Relaxed structures from a DFT study of Fe on Cd's site at the I2 stacking fault on (0001) in CdS (P63mc)

They can include metastable forms and reference structures, such as a clean host or a free molecule. Learned potentials proposed many of the starting structures, and made any amorphous part.

A guest at one site (Cd95FeS96, charge +1, net moment 5 μB), relaxed in r2SCAN:
192
Lattice="12.4917 -7.2121 0 0 14.4242 0 -2.082 -1.202 27.0713" pbc="T T T"
Cd 10.442 -3.616 0.001
Fe 0 0 0.004
Cd 4.14 -0.023 0.001
Cd 2.05 3.598 0.001
Cd 10.402 3.638 0.001
Cd 8.352 7.189 0.001
Cd 2.091 10.85 0.001
S 0 0 2.309
S 6.247 -3.606 2.536
S 10.417 -3.611 2.535
S 4.156 -0.003 2.535
S 8.328 0 2.527
S 2.075 3.601 2.535
S 6.245 3.606 2.537
S 10.411 3.615 2.535
S 0 7.214 2.536
S 4.164 7.212 2.527
S 8.336 7.209 2.535
S 2.081 10.827 2.535
Cd 10.408 -6.009 3.353
Cd 4.172 -2.408 3.389
Cd 8.327 -2.401 3.379
Cd 2.083 1.203 3.352
Cd 6.249 1.202 3.379
Cd 10.408 1.2 3.379
Cd 0 4.818 3.39
Cd 4.165 4.811 3.379
Cd 8.32 4.804 3.39
Cd 2.084 8.412 3.379
Cd 6.243 8.414 3.379
Cd 0 12.019 3.353
S 10.429 -6.02 5.885
S 4.164 -2.404 5.924
S 8.331 -2.405 5.918
S 2.063 1.192 5.884
S 6.243 1.201 5.918
S 10.41 1.206 5.918
S 0 4.809 5.924
S 4.161 4.807 5.918
S 8.328 4.809 5.924
S 2.082 8.418 5.918
S 6.249 8.413 5.918
S 0 12.043 5.885
Cd 6.249 -3.607 6.767
Cd 10.411 -3.614 6.755
Cd 0 0.001 6.79
Cd 4.156 0.004 6.756
Cd 8.328 0.001 6.766
Cd 2.081 3.598 6.756
Cd 6.243 3.605 6.767
Cd 10.417 3.612 6.755
Cd 0 7.216 6.767
Cd 4.164 7.213 6.766
Cd 8.336 7.217 6.755
Cd 2.075 10.824 6.755
S 6.246 -3.605 9.309
S 10.409 -3.61 9.299
S 0.001 0.001 9.319
S 4.159 0.003 9.299
S 8.328 0.002 9.308
S 2.082 3.601 9.299
S 6.246 3.607 9.309
S 10.415 3.609 9.298
S 0 7.213 9.309
S 4.164 7.212 9.308
S 8.332 7.217 9.298
S 2.077 10.821 9.299
Cd 4.161 -2.402 10.141
Cd 8.33 -2.403 10.146
Cd 6.243 1.202 10.146
Cd 10.41 1.205 10.147
Cd 0 4.806 10.141
Cd 4.161 4.807 10.146
Cd 8.331 4.811 10.139
Cd 2.083 8.417 10.146
Cd 6.248 8.414 10.147
Cd 10.406 -6.007 10.155
Cd 2.086 1.205 10.158
Cd 0 12.017 10.155
S 10.409 -6.009 12.7
S 4.164 -2.404 12.691
S 8.329 -2.402 12.694
S 2.083 1.203 12.703
S 6.243 1.202 12.694
S 10.409 1.204 12.695
S -0.001 4.81 12.691
S 4.161 4.807 12.694
S 8.328 4.809 12.689
S 2.084 8.416 12.694
S 6.246 8.415 12.696
S 0 12.021 12.7
Cd 8.326 -4.805 13.533
Cd 2.085 -1.204 13.534
Cd 6.246 -1.202 13.532
Cd 10.411 -1.201 13.536
Cd -0.001 2.409 13.534
Cd 4.166 2.406 13.541
Cd 8.325 2.405 13.528
Cd 2.081 6.012 13.532
Cd 6.245 6.008 13.528
Cd 10.407 6.01 13.535
Cd 0.001 9.615 13.533
Cd 4.165 9.618 13.536
S 8.328 -4.805 16.086
S 2.083 -1.204 16.087
S 6.245 -1.202 16.087
S 10.41 -1.203 16.091
S -0.002 2.407 16.087
S 4.165 2.406 16.095
S 8.324 2.405 16.083
S 2.081 6.011 16.087
S 6.244 6.008 16.083
S 10.409 6.01 16.088
S 0.002 9.616 16.086
S 4.163 9.617 16.091
Cd 6.247 -3.605 16.921
Cd 10.409 -3.607 16.928
Cd 0.002 0.002 16.911
Cd 4.163 -0.001 16.922
Cd 8.326 0.002 16.919
Cd 2.08 3.607 16.922
Cd 6.248 3.608 16.928
Cd 10.409 3.602 16.911
Cd 0 7.213 16.921
Cd 4.165 7.211 16.919
Cd 8.323 7.214 16.911
Cd 2.08 10.819 16.928
S 6.252 -3.606 19.48
S 10.409 -3.61 19.488
S 0.003 0.003 19.469
S 4.16 -0.005 19.48
S 8.325 0.007 19.478
S 2.075 3.606 19.48
S 6.25 3.609 19.487
S 10.409 3.602 19.469
S 0.002 7.219 19.48
S 4.168 7.207 19.478
S 8.323 7.215 19.469
S 2.077 10.821 19.488
Cd 8.327 -4.814 20.311
Cd 2.076 -1.198 20.311
Cd 6.246 -1.201 20.3
Cd 10.409 -1.198 20.288
Cd 0 2.398 20.311
Cd 4.162 2.404 20.288
Cd 8.333 2.408 20.312
Cd 2.082 6.011 20.3
Cd 6.251 6.014 20.311
Cd 10.409 6.011 20.26
Cd -0.006 9.62 20.311
Cd 4.166 9.615 20.288
S 10.41 -1.201 22.848
S 4.164 2.404 22.848
S 10.409 6.011 22.827
S 4.164 9.616 22.848
S 8.326 -4.828 22.879
S 2.065 -1.19 22.88
S 6.246 -1.201 22.861
S 0.001 2.384 22.879
S 8.346 2.414 22.88
S 2.082 6.011 22.861
S 6.263 6.022 22.879
S -0.019 9.626 22.879
Cd 6.242 -3.606 23.678
Cd 10.41 -3.601 23.66
Cd -0.027 -0.015 23.692
Cd 4.165 0.004 23.678
Cd 8.33 -0.002 23.679
Cd 2.086 3.606 23.678
Cd 6.242 3.604 23.66
Cd 10.41 3.637 23.693
Cd -0.003 7.21 23.678
Cd 4.163 7.217 23.679
Cd 8.354 7.198 23.691
Cd 2.086 10.817 23.66
S 6.274 -3.631 26.235
S 10.41 -3.601 26.216
S 4.128 -0.011 26.235
S 8.336 0.037 26.235
S 2.055 3.581 26.235
S 6.242 3.604 26.216
S -0.008 7.249 26.235
S 4.2 7.201 26.235
S 2.086 10.816 26.216
S -0.191 -0.11 26.31
S 10.41 3.827 26.31
S 8.518 7.102 26.31
Cd 4.172 -4.812 27.067
Cd 6.246 -1.202 27.051
Cd 4.156 2.4 27.067
Cd -2.082 6.019 27.067
Cd 2.082 6.01 27.051
